Relaxed crystal structures

Cu2ZnSnSe2S2 (Fmm2), relaxed in r2SCAN:
{"group": "Fmm2", "cell": {"a": 7.794, "b": 7.876, "c": 11.145}, "sites": [["Cu", "8b", 0.25, 0.25, 0], ["Zn", "4a", 0, 0, 0.2287], ["Sn", "4a", 0, 0, 0.7349], ["Se", "8c", 0, 0.239, 0.3708], ["S", "8d", 0.2446, 0, 0.1036]]}

Cu2ZnSnSe2S2 (C2), relaxed in r2SCAN:
{"group": "C2", "cell": {"a": 7.826, "b": 11.113, "c": 5.553, "beta": 134.88}, "sites": [["Cu", "2a", 0, 0, 0], ["Cu", "2b", 0, 0.7214, 0.5], ["Zn", "2b", 0, 0.2297, 0.5], ["Sn", "2a", 0, 0.487, 0], ["S", "4c", 0.2437, 0.1149, 0.0037], ["Se", "4c", 0.7722, 0.8559, 0.5327]]}
